Relaxed crystal structures

CaPdTeO6 (P-31c), relaxed in r2SCANh:
{"group": "P-31c", "cell": {"a": 5.139, "c": 10.083}, "sites": [["Ca", "2b", 0, 0, 0], ["Pd", "2c", "1/3", "2/3", 0.25], ["Te", "2d", "2/3", "1/3", 0.25], ["O", "12i", 0.009, 0.3696, 0.6439]]}

Ca7PbPd8Te8O48 (P-3), relaxed in r2SCANh:
{"group": "P-3", "cell": {"a": 10.295, "c": 10.179}, "sites": [["Ca", "1a", 0, 0, 0], ["Ca", "3e", 0.5, 0, 0], ["Ca", "3f", 0.5, 0, 0.5], ["Pb", "1b", 0, 0, 0.5], ["Pd", "2d", "1/3", "2/3", 0.2481], ["Pd", "6g", 0.167, 0.3345, 0.7528], ["Te", "2d", "1/3", "2/3", 0.7524], ["Te", "6g", 0.1671, 0.3347, 0.2469], ["O", "6g", 0.004, 0.8137, 0.3523], ["O", "6g", 0.0046, 0.1846, 0.1434], ["O", "6g", 0.0047, 0.3198, 0.3531], ["O", "6g", 0.0047, 0.6847, 0.1417], ["O", "6g", 0.1805, 0.4961, 0.1423], ["O", "6g", 0.1807, 0.6845, 0.3531], ["O", "6g", 0.1844, 0.679, 0.8575], ["O", "6g", 0.1848, 0.5049, 0.647]]}

Ca7Pd8GeTe8O48 (P3), relaxed in r2SCANh:
{"group": "P3", "cell": {"a": 10.28, "c": 10.05}, "sites": [["Ca", "1a", 0, 0, 0], ["Ca", "3d", 0.0006, 0.4998, 0.4959], ["Ca", "3d", 0.5005, 0.001, 0.999], ["Pd", "1b", "1/3", "2/3", 0.7469], ["Pd", "1c", "2/3", "1/3", 0.2479], ["Pd", "3d", 0.1666, 0.8333, 0.2485], ["Pd", "3d", 0.3329, 0.1661, 0.7467], ["Ge", "1a", 0, 0, 0.515], ["Te", "1b", "1/3", "2/3", 0.2461], ["Te", "1c", "2/3", "1/3", 0.7458], ["Te", "3d", 0.1659, 0.3337, 0.7476], ["Te", "3d", 0.3327, 0.1662, 0.2493], ["O", "3d", 0.0044, 0.1853, 0.8542], ["O", "3d", 0.0045, 0.3209, 0.6415], ["O", "3d", 0.0042, 0.8245, 0.6409], ["O", "3d", 0.0047, 0.6853, 0.8523], ["O", "3d", 0.1802, 0.4961, 0.8535], ["O", "3d", 0.1802, 0.6858, 0.6405], ["O", "3d", 0.1844, 0.1796, 0.1426], ["O", "3d", 0.1844, 0.68, 0.1405], ["O", "3d", 0.1854, 0.5052, 0.3535], ["O", "3d", 0.1858, 0.0034, 0.3566], ["O", "3d", 0.3193, 0.0044, 0.1421], ["O", "3d", 0.3205, 0.316, 0.3546], ["O", "3d", 0.4947, 0.3141, 0.1418], ["O", "3d", 0.4961, 0.1805, 0.3545], ["O", "3d", 0.5044, 0.1856, 0.8528], ["O", "3d", 0.5039, 0.3193, 0.6401]]}

Ca7Pd8ScTe8O48 (P1), relaxed in r2SCANh:
{"group": "P1", "cell": {"a": 10.289, "b": 10.321, "c": 9.909, "alpha": 90.22, "beta": 89.93, "gamma": 120.22}, "sites": [["Sc", "1a", 0.0058, 0.0039, 0.0049], ["Ca", "1a", 0.0016, 0, 0.4963], ["Ca", "1a", 0.0026, 0.5012, 0.0012], ["Ca", "1a", 0.0008, 0.501, 0.497], ["Ca", "1a", 0.4964, -0.0047, 0.0022], ["Ca", "1a", 0.4947, -0.0006, 0.4947], ["Ca", "1a", 0.5004, 0.5036, -0.0002], ["Ca", "1a", 0.5017, 0.4986, 0.497], ["Pd", "1a", 0.1688, 0.3332, 0.2441], ["Pd", "1a", 0.3318, 0.1661, 0.7537], ["Pd", "1a", 0.1614, 0.8293, 0.2457], ["Pd", "1a", 0.333, 0.6668, 0.7513], ["Pd", "1a", 0.6658, 0.333, 0.2454], ["Pd", "1a", 0.8333, 0.1663, 0.7532], ["Pd", "1a", 0.67, 0.8363, 0.2439], ["Pd", "1a", 0.8337, 0.669, 0.7542], ["Te", "1a", 0.3308, 0.1669, 0.2403], ["Te", "1a", 0.1649, 0.3326, 0.752], ["Te", "1a", 0.3342, 0.6664, 0.2508], ["Te", "1a", 0.1676, 0.8352, 0.7534], ["Te", "1a", 0.8338, 0.1671, 0.245], ["Te", "1a", 0.667, 0.3339, 0.7537], ["Te", "1a", 0.8329, 0.6666, 0.2446], ["Te", "1a", 0.6678, 0.8339, 0.7517], ["O", "1a", 0.0033, 0.1841, 0.6439], ["O", "1a", 0.495, 0.3148, 0.3512], ["O", "1a", 0.3135, 0.3181, 0.6467], ["O", "1a", 0.1846, 0.1803, 0.3511], ["O", "1a", 0.179, 0.4943, 0.6445], ["O", "1a", 0.3178, 0.0092, 0.3481], ["O", "1a", 0.3134, 0.4948, 0.8588], ["O", "1a", 0.1779, 0.0237, 0.1203], ["O", "1a", 0.1705, 0.1776, 0.862], ["O", "1a", 0.3257, 0.3239, 0.1401], ["O", "1a", 0.0039, 0.3205, 0.8591], ["O", "1a", 0.4941, 0.1809, 0.1351], ["O", "1a", 0.0048, 0.6861, 0.648], ["O", "1a", 0.5031, 0.816, 0.3551], ["O", "1a", 0.3164, 0.8212, 0.6461], ["O", "1a", 0.1977, 0.6756, 0.37], ["O", "1a", 0.1805, 0.995, 0.6445], ["O", "1a", 0.3232, 0.4996, 0.3513], ["O", "1a", 0.3173, 0.9975, 0.859], ["O", "1a", 0.1867, 0.5045, 0.1407], ["O", "1a", 0.181, 0.6878, 0.8601], ["O", "1a", 0.3192, 0.8102, 0.1414], ["O", "1a", 0.0061, 0.8308, 0.8632], ["O", "1a", 0.4973, 0.6825, 0.14], ["O", "1a", 0.5025, 0.1869, 0.6449], ["O", "1a", 0.9964, 0.3147, 0.3509], ["O", "1a", 0.8136, 0.3169, 0.6454], ["O", "1a", 0.6846, 0.1805, 0.3527], ["O", "1a", 0.6839, 0.4973, 0.6456], ["O", "1a", 0.8229, 0.0077, 0.3525], ["O", "1a", 0.8157, 0.4975, 0.8604], ["O", "1a", 0.6849, 0.0051, 0.1384], ["O", "1a", 0.6796, 0.1849, 0.8599], ["O", "1a", 0.8207, 0.3141, 0.1381], ["O", "1a", 0.5041, 0.321, 0.8594], ["O", "1a", 0.9949, 0.1726, 0.1332], ["O", "1a", 0.5043, 0.6838, 0.6444], ["O", "1a", 0.9902, 0.8138, 0.3542], ["O", "1a", 0.8156, 0.8196, 0.6441], ["O", "1a", 0.6843, 0.6818, 0.3493], ["O", "1a", 0.6798, 0.9948, 0.6459], ["O", "1a", 0.8168, 0.5045, 0.3545], ["O", "1a", 0.8233, 0.9961, 0.8616], ["O", "1a", 0.6827, 0.5041, 0.1388], ["O", "1a", 0.6798, 0.6858, 0.8588], ["O", "1a", 0.8303, 0.8241, 0.133], ["O", "1a", 0.506, 0.8196, 0.8592], ["O", "1a", 0.9898, 0.6734, 0.1384]]}

Ca7CuPd8Te8O48 (P-1), relaxed in r2SCANh:
{"group": "P-1", "cell": {"a": 9.913, "b": 10.257, "c": 10.268, "alpha": 60.12, "beta": 89.65, "gamma": 89.32}, "sites": [["Ca", "1a", 0, 0, 0], ["Ca", "1b", 0, 0, 0.5], ["Ca", "1c", 0, 0.5, 0], ["Ca", "1d", 0.5, 0, 0], ["Ca", "1e", 0.5, 0.5, 0], ["Ca", "1f", 0.5, 0, 0.5], ["Ca", "1g", 0, 0.5, 0.5], ["Cu", "1h", 0.5, 0.5, 0.5], ["Pd", "2i", 0.2524, 0.1628, 0.1683], ["Pd", "2i", 0.2534, 0.1663, 0.6654], ["Pd", "2i", 0.2536, 0.6643, 0.1665], ["Pd", "2i", 0.2576, 0.6607, 0.6669], ["Te", "2i", 0.2526, 0.832, 0.8316], ["Te", "2i", 0.2542, 0.3306, 0.8334], ["Te", "2i", 0.2539, 0.3325, 0.334], ["Te", "2i", 0.2578, 0.8271, 0.334], ["O", "2i", 0.1438, 0.8166, 0.9945], ["O", "2i", 0.1451, 0.3169, 0.9965], ["O", "2i", 0.1445, 0.3193, 0.4954], ["O", "2i", 0.1451, 0.9956, 0.6838], ["O", "2i", 0.1456, 0.1835, 0.3213], ["O", "2i", 0.1463, 0.1837, 0.8196], ["O", "2i", 0.1462, 0.4935, 0.6856], ["O", "2i", 0.1458, 0.4945, 0.1851], ["O", "2i", 0.1465, 0.6842, 0.8149], ["O", "2i", 0.1469, 0.6819, 0.3206], ["O", "2i", 0.147, 0.9907, 0.1874], ["O", "2i", 0.1518, 0.8154, 0.4959], ["O", "2i", 0.3593, 0.6828, 0.9942], ["O", "2i", 0.3599, 0.1813, 0.9963], ["O", "2i", 0.3597, 0.1821, 0.4955], ["O", "2i", 0.3597, 0.3165, 0.1853], ["O", "2i", 0.3595, 0.993, 0.819], ["O", "2i", 0.3605, 0.49, 0.8236], ["O", "2i", 0.3611, 0.8168, 0.1816], ["O", "2i", 0.3622, 0.8152, 0.6851], ["O", "2i", 0.3628, 0.3206, 0.6805], ["O", "2i", 0.3626, 0.4936, 0.3234], ["O", "2i", 0.3626, 0.9895, 0.3204], ["O", "2i", 0.369, 0.6685, 0.4958]]}

Ca7Pd8GaTe8O48 (P1), relaxed in r2SCAN:
{"group": "P1", "cell": {"a": 10.373, "b": 10.306, "c": 9.83, "alpha": 89.83, "beta": 90.14, "gamma": 120.06}, "sites": [["Ga", "1a", 0.0041, -0.0067, 0.011], ["Ca", "1a", -0.0018, -0.0011, 0.4969], ["Ca", "1a", 0.0028, 0.5, -0.0009], ["Ca", "1a", -0.0039, 0.4979, 0.4971], ["Ca", "1a", 0.4984, -0.0028, 0.0006], ["Ca", "1a", 0.4999, 0, 0.497], ["Ca", "1a", 0.4988, 0.5045, 0.0015], ["Ca", "1a", 0.5038, 0.5054, 0.4953], ["Pd", "1a", 0.1663, 0.3289, 0.2412], ["Pd", "1a", 0.3313, 0.1658, 0.7564], ["Pd", "1a", 0.1635, 0.832, 0.2411], ["Pd", "1a", 0.3326, 0.6662, 0.7521], ["Pd", "1a", 0.6684, 0.3354, 0.2438], ["Pd", "1a", 0.8341, 0.1659, 0.7558], ["Pd", "1a", 0.6675, 0.8388, 0.2436], ["Pd", "1a", 0.8341, 0.6701, 0.7562], ["Te", "1a", 0.3339, 0.1674, 0.2426], ["Te", "1a", 0.1633, 0.3301, 0.7554], ["Te", "1a", 0.3313, 0.6657, 0.25], ["Te", "1a", 0.167, 0.8357, 0.7544], ["Te", "1a", 0.834, 0.1659, 0.2414], ["Te", "1a", 0.6661, 0.3338, 0.7544], ["Te", "1a", 0.8371, 0.6721, 0.2367], ["Te", "1a", 0.6678, 0.8333, 0.7558], ["O", "1a", 0.0028, 0.1833, 0.6447], ["O", "1a", 0.4963, 0.3161, 0.3526], ["O", "1a", 0.3125, 0.3189, 0.6483], ["O", "1a", 0.1851, 0.1767, 0.3521], ["O", "1a", 0.1776, 0.4937, 0.6449], ["O", "1a", 0.3179, 0.0038, 0.3488], ["O", "1a", 0.3112, 0.4927, 0.8629], ["O", "1a", 0.1756, 0.0058, 0.1265], ["O", "1a", 0.1678, 0.1713, 0.869], ["O", "1a", 0.3222, 0.3173, 0.136], ["O", "1a", 0.0035, 0.3201, 0.8618], ["O", "1a", 0.494, 0.1801, 0.135], ["O", "1a", 0.004, 0.6876, 0.6478], ["O", "1a", 0.4776, 0.8019, 0.3706], ["O", "1a", 0.3139, 0.8208, 0.644], ["O", "1a", 0.1758, 0.6784, 0.3515], ["O", "1a", 0.1804, 0.997, 0.6441], ["O", "1a", 0.3107, 0.4962, 0.356], ["O", "1a", 0.3176, 0.9958, 0.8615], ["O", "1a", 0.1848, 0.5027, 0.1375], ["O", "1a", 0.1806, 0.6865, 0.8615], ["O", "1a", 0.3172, 0.8131, 0.1378], ["O", "1a", 0.007, 0.8333, 0.868], ["O", "1a", 0.4902, 0.6809, 0.1394], ["O", "1a", 0.5014, 0.1881, 0.6445], ["O", "1a", 0.9973, 0.3144, 0.3473], ["O", "1a", 0.8116, 0.3159, 0.6443], ["O", "1a", 0.6889, 0.1837, 0.354], ["O", "1a", 0.685, 0.4996, 0.6445], ["O", "1a", 0.823, 0.0091, 0.354], ["O", "1a", 0.8159, 0.4962, 0.862], ["O", "1a", 0.6818, 0.0096, 0.1361], ["O", "1a", 0.6802, 0.1844, 0.8621], ["O", "1a", 0.8218, 0.3169, 0.1351], ["O", "1a", 0.5045, 0.3206, 0.8628], ["O", "1a", 0.9956, 0.1653, 0.127], ["O", "1a", 0.505, 0.6837, 0.6464], ["O", "1a", 0.9956, 0.817, 0.3501], ["O", "1a", 0.8141, 0.8204, 0.6442], ["O", "1a", 0.6914, 0.6828, 0.3464], ["O", "1a", 0.6803, 0.9954, 0.6481], ["O", "1a", 0.8213, 0.5075, 0.3499], ["O", "1a", 0.825, 0.9948, 0.8675], ["O", "1a", 0.6881, 0.508, 0.1312], ["O", "1a", 0.6788, 0.6823, 0.8616], ["O", "1a", 0.8477, 0.8296, 0.1154], ["O", "1a", 0.5054, 0.8182, 0.8626], ["O", "1a", 0.9983, 0.6757, 0.1358]]}

Ca7Pd8GeTe8O48 (P3), relaxed in r2SCAN:
{"group": "P3", "cell": {"a": 10.326, "c": 10.049}, "sites": [["Ca", "1a", 0, 0, 0], ["Ca", "3d", 0.0004, 0.4998, 0.4964], ["Ca", "3d", 0.5004, 0.4995, 0.9992], ["Pd", "1b", "1/3", "2/3", 0.7471], ["Pd", "1c", "2/3", "1/3", 0.2483], ["Pd", "3d", 0.1665, 0.8333, 0.2491], ["Pd", "3d", 0.3329, 0.166, 0.7468], ["Ge", "1a", 0, 0, 0.5131], ["Te", "1b", "1/3", "2/3", 0.2468], ["Te", "1c", "2/3", "1/3", 0.7464], ["Te", "3d", 0.1659, 0.3335, 0.7476], ["Te", "3d", 0.3327, 0.1663, 0.2498], ["O", "3d", 0.004, 0.8244, 0.6396], ["O", "3d", 0.0046, 0.1851, 0.855], ["O", "3d", 0.0045, 0.3211, 0.6408], ["O", "3d", 0.0048, 0.6853, 0.8532], ["O", "3d", 0.1801, 0.4959, 0.8545], ["O", "3d", 0.1802, 0.6857, 0.6398], ["O", "3d", 0.1843, 0.1796, 0.1422], ["O", "3d", 0.1851, 0.0035, 0.3581], ["O", "3d", 0.1853, 0.5051, 0.3549], ["O", "3d", 0.1845, 0.6801, 0.1403], ["O", "3d", 0.3193, 0.0044, 0.1419], ["O", "3d", 0.3208, 0.3162, 0.3558], ["O", "3d", 0.4946, 0.3142, 0.1414], ["O", "3d", 0.4959, 0.1804, 0.3557], ["O", "3d", 0.5044, 0.1855, 0.8541], ["O", "3d", 0.5041, 0.3195, 0.6397]]}

Ca7Pd8SnTe8O48 (P-3), relaxed in r2SCANh:
{"group": "P-3", "cell": {"a": 10.292, "c": 10.103}, "sites": [["Ca", "1a", 0, 0, 0], ["Ca", "3e", 0.5, 0, 0], ["Ca", "3f", 0.5, 0, 0.5], ["Pd", "2d", "1/3", "2/3", 0.2497], ["Pd", "6g", 0.1667, 0.3338, 0.7507], ["Sn", "1b", 0, 0, 0.5], ["Te", "2d", "1/3", "2/3", 0.7512], ["Te", "6g", 0.1665, 0.8325, 0.2491], ["O", "6g", 0.0037, 0.1849, 0.3557], ["O", "6g", 0.0048, 0.3196, 0.1437], ["O", "6g", 0.0046, 0.6839, 0.355], ["O", "6g", 0.0048, 0.8198, 0.1437], ["O", "6g", 0.1804, 0.4954, 0.3555], ["O", "6g", 0.1805, 0.6846, 0.1434], ["O", "6g", 0.1848, 0.5052, 0.857], ["O", "6g", 0.185, 0.6803, 0.645]]}

Ca7MgPd8Te8O48 (P-3), relaxed in r2SCANh:
{"group": "P-3", "cell": {"a": 10.267, "c": 9.939}, "sites": [["Ca", "1a", 0, 0, 0], ["Ca", "3e", 0.5, 0, 0], ["Ca", "3f", 0.5, 0, 0.5], ["Mg", "1b", 0, 0, 0.5], ["Pd", "2d", "1/3", "2/3", 0.2521], ["Pd", "6g", 0.1655, 0.3318, 0.746], ["Te", "2d", "1/3", "2/3", 0.7475], ["Te", "6g", 0.1658, 0.3316, 0.2544], ["O", "6g", 0.0045, 0.178, 0.3628], ["O", "6g", 0.0043, 0.3188, 0.1472], ["O", "6g", 0.0044, 0.6838, 0.3598], ["O", "6g", 0.0045, 0.8199, 0.1453], ["O", "6g", 0.1801, 0.4947, 0.36], ["O", "6g", 0.1801, 0.6857, 0.1456], ["O", "6g", 0.1854, 0.5032, 0.8548], ["O", "6g", 0.1851, 0.6808, 0.6402]]}

Ca7Pd8InTe8O48 (P1), relaxed in r2SCANh:
{"group": "P1", "cell": {"a": 10.327, "b": 10.279, "c": 9.919, "alpha": 89.82, "beta": 90.2, "gamma": 120.06}, "sites": [["In", "1a", 0.0007, -0.0021, 0.0011], ["Ca", "1a", -0.0016, -0.0014, 0.4955], ["Ca", "1a", 0.0028, 0.5, 0.0003], ["Ca", "1a", -0.0041, 0.498, 0.4962], ["Ca", "1a", 0.4982, -0.0029, 0.0017], ["Ca", "1a", 0.4997, -0.0004, 0.4964], ["Ca", "1a", 0.4993, 0.505, 0.0028], ["Ca", "1a", 0.5041, 0.5052, 0.4942], ["Pd", "1a", 0.1665, 0.3308, 0.244], ["Pd", "1a", 0.3323, 0.1661, 0.7534], ["Pd", "1a", 0.164, 0.8314, 0.2441], ["Pd", "1a", 0.3333, 0.6667, 0.7508], ["Pd", "1a", 0.6673, 0.3345, 0.2459], ["Pd", "1a", 0.8342, 0.1665, 0.7534], ["Pd", "1a", 0.6673, 0.8386, 0.2462], ["Pd", "1a", 0.8337, 0.6679, 0.7527], ["Te", "1a", 0.3337, 0.1668, 0.2453], ["Te", "1a", 0.1651, 0.3326, 0.7513], ["Te", "1a", 0.3317, 0.6663, 0.2517], ["Te", "1a", 0.1676, 0.8345, 0.751], ["Te", "1a", 0.8333, 0.1673, 0.2448], ["Te", "1a", 0.6659, 0.3331, 0.7534], ["Te", "1a", 0.8352, 0.6695, 0.2399], ["Te", "1a", 0.6668, 0.832, 0.7524], ["O", "1a", 0.0034, 0.1843, 0.6443], ["O", "1a", 0.4958, 0.3155, 0.3532], ["O", "1a", 0.3137, 0.3196, 0.6466], ["O", "1a", 0.1846, 0.1773, 0.352], ["O", "1a", 0.1789, 0.4957, 0.6439], ["O", "1a", 0.3177, 0.0037, 0.3511], ["O", "1a", 0.3127, 0.4936, 0.859], ["O", "1a", 0.181, 0.0055, 0.1328], ["O", "1a", 0.1725, 0.177, 0.8623], ["O", "1a", 0.3205, 0.3157, 0.1387], ["O", "1a", 0.0048, 0.3203, 0.8581], ["O", "1a", 0.494, 0.1796, 0.1388], ["O", "1a", 0.0043, 0.6863, 0.6459], ["O", "1a", 0.4766, 0.8027, 0.3708], ["O", "1a", 0.3152, 0.8207, 0.644], ["O", "1a", 0.1749, 0.6764, 0.3513], ["O", "1a", 0.1804, 0.9965, 0.6439], ["O", "1a", 0.3126, 0.4973, 0.3558], ["O", "1a", 0.3161, 0.9954, 0.8585], ["O", "1a", 0.185, 0.5033, 0.1407], ["O", "1a", 0.181, 0.6861, 0.8581], ["O", "1a", 0.3174, 0.8134, 0.1411], ["O", "1a", 0.0063, 0.8269, 0.8609], ["O", "1a", 0.4901, 0.681, 0.1423], ["O", "1a", 0.5019, 0.1864, 0.6453], ["O", "1a", 0.9974, 0.3158, 0.3492], ["O", "1a", 0.812, 0.3161, 0.6449], ["O", "1a", 0.6879, 0.1834, 0.3551], ["O", "1a", 0.6833, 0.4973, 0.6445], ["O", "1a", 0.8241, 0.0102, 0.3537], ["O", "1a", 0.8162, 0.4958, 0.8586], ["O", "1a", 0.6835, 0.0106, 0.1387], ["O", "1a", 0.6807, 0.1841, 0.8596], ["O", "1a", 0.821, 0.3177, 0.1392], ["O", "1a", 0.5044, 0.3201, 0.8598], ["O", "1a", 0.9946, 0.1738, 0.1323], ["O", "1a", 0.5043, 0.6833, 0.6456], ["O", "1a", 0.9951, 0.8162, 0.3501], ["O", "1a", 0.8144, 0.8199, 0.6442], ["O", "1a", 0.6906, 0.6818, 0.3486], ["O", "1a", 0.6805, 0.9951, 0.6476], ["O", "1a", 0.8199, 0.5058, 0.3509], ["O", "1a", 0.8225, 0.9947, 0.8624], ["O", "1a", 0.6859, 0.5049, 0.1357], ["O", "1a", 0.6798, 0.6827, 0.8579], ["O", "1a", 0.8367, 0.8174, 0.1204], ["O", "1a", 0.5061, 0.8185, 0.8595], ["O", "1a", 0.9978, 0.6756, 0.1394]]}

Ca7AgPd8Te8O48 (P-1), relaxed in r2SCANh:
{"group": "P-1", "cell": {"a": 10.01, "b": 10.272, "c": 10.276, "alpha": 60.12, "beta": 89.29, "gamma": 89.82}, "sites": [["Ag", "1a", 0, 0, 0], ["Ca", "1b", 0, 0, 0.5], ["Ca", "1c", 0, 0.5, 0], ["Ca", "1d", 0.5, 0, 0], ["Ca", "1e", 0.5, 0.5, 0], ["Ca", "1f", 0.5, 0, 0.5], ["Ca", "1g", 0, 0.5, 0.5], ["Ca", "1h", 0.5, 0.5, 0.5], ["Pd", "2i", 0.2455, 0.8318, 0.8389], ["Pd", "2i", 0.2494, 0.331, 0.3369], ["Pd", "2i", 0.2486, 0.333, 0.8361], ["Pd", "2i", 0.25, 0.832, 0.3361], ["Te", "2i", 0.2458, 0.1664, 0.6708], ["Te", "2i", 0.2486, 0.1649, 0.1689], ["Te", "2i", 0.249, 0.6646, 0.1707], ["Te", "2i", 0.2496, 0.6672, 0.6691], ["O", "2i", 0.1348, 0.0024, 0.8234], ["O", "2i", 0.1406, 0.1789, 0.5098], ["O", "2i", 0.1407, 0.1797, 0.0071], ["O", "2i", 0.1409, 0.8136, 0.6853], ["O", "2i", 0.1417, 0.3167, 0.6835], ["O", "2i", 0.1419, 0.8115, 0.1877], ["O", "2i", 0.1434, 0.0024, 0.3192], ["O", "2i", 0.1428, 0.3134, 0.1844], ["O", "2i", 0.1432, 0.5015, 0.32], ["O", "2i", 0.1435, 0.5045, 0.8186], ["O", "2i", 0.1425, 0.6758, 0.0108], ["O", "2i", 0.1439, 0.6787, 0.5087], ["O", "2i", 0.3508, 0.0038, 0.6839], ["O", "2i", 0.3532, 0.1783, 0.8183], ["O", "2i", 0.3544, 0.8143, 0.0067], ["O", "2i", 0.3549, 0.3129, 0.5079], ["O", "2i", 0.3548, 0.6829, 0.8169], ["O", "2i", 0.356, 0.0036, 0.181], ["O", "2i", 0.3558, 0.1784, 0.3165], ["O", "2i", 0.3556, 0.3141, 0.0059], ["O", "2i", 0.3562, 0.5026, 0.1829], ["O", "2i", 0.3573, 0.5049, 0.6834], ["O", "2i", 0.3568, 0.679, 0.317], ["O", "2i", 0.3567, 0.8153, 0.5066]]}

Ca7Pd8SnTe8O48 (P-1), relaxed in r2SCANh:
{"group": "P-1", "cell": {"a": 9.835, "b": 10.267, "c": 10.318, "alpha": 119.36, "beta": 90.09, "gamma": 90.44}, "sites": [["Ca", "1a", 0, 0, 0], ["Ca", "1b", 0, 0, 0.5], ["Ca", "1c", 0, 0.5, 0], ["Ca", "1d", 0.5, 0, 0], ["Ca", "1e", 0.5, 0.5, 0], ["Ca", "1f", 0.5, 0, 0.5], ["Ca", "1g", 0, 0.5, 0.5], ["Pd", "2i", 0.2542, 0.1674, 0.8325], ["Pd", "2i", 0.2538, 0.6714, 0.8343], ["Pd", "2i", 0.2564, 0.6641, 0.3346], ["Pd", "2i", 0.2578, 0.1685, 0.3366], ["Sn", "1h", 0.5, 0.5, 0.5], ["Te", "2i", 0.2502, 0.8348, 0.1686], ["Te", "2i", 0.2537, 0.8343, 0.6686], ["Te", "2i", 0.2553, 0.3344, 0.1655], ["Te", "2i", 0.2589, 0.3334, 0.6632], ["O", "2i", 0.1297, 0.8243, 0.023], ["O", "2i", 0.1437, 0.6862, 0.1905], ["O", "2i", 0.1441, 0.9953, 0.8125], ["O", "2i", 0.1446, 0.6855, 0.6777], ["O", "2i", 0.1472, 0.491, 0.314], ["O", "2i", 0.1485, 0.1836, 0.6783], ["O", "2i", 0.1482, 0.321, 0.0031], ["O", "2i", 0.1491, 0.002, 0.3231], ["O", "2i", 0.1494, 0.3206, 0.5034], ["O", "2i", 0.1508, 0.8166, 0.503], ["O", "2i", 0.1516, 0.1858, 0.1818], ["O", "2i", 0.1519, 0.4893, 0.808], ["O", "2i", 0.3586, 0.6903, 0.0111], ["O", "2i", 0.3597, 0.82, 0.3173], ["O", "2i", 0.3612, 0.1795, 0.5034], ["O", "2i", 0.361, 0.4979, 0.1799], ["O", "2i", 0.3607, 0.8281, 0.8183], ["O", "2i", 0.3607, 0.9965, 0.6799], ["O", "2i", 0.3609, 0.9978, 0.1838], ["O", "2i", 0.3631, 0.189, 0.0074], ["O", "2i", 0.3658, 0.3191, 0.811], ["O", "2i", 0.3686, 0.6751, 0.5081], ["O", "2i", 0.3709, 0.3315, 0.3244], ["O", "2i", 0.3814, 0.4825, 0.6555]]}
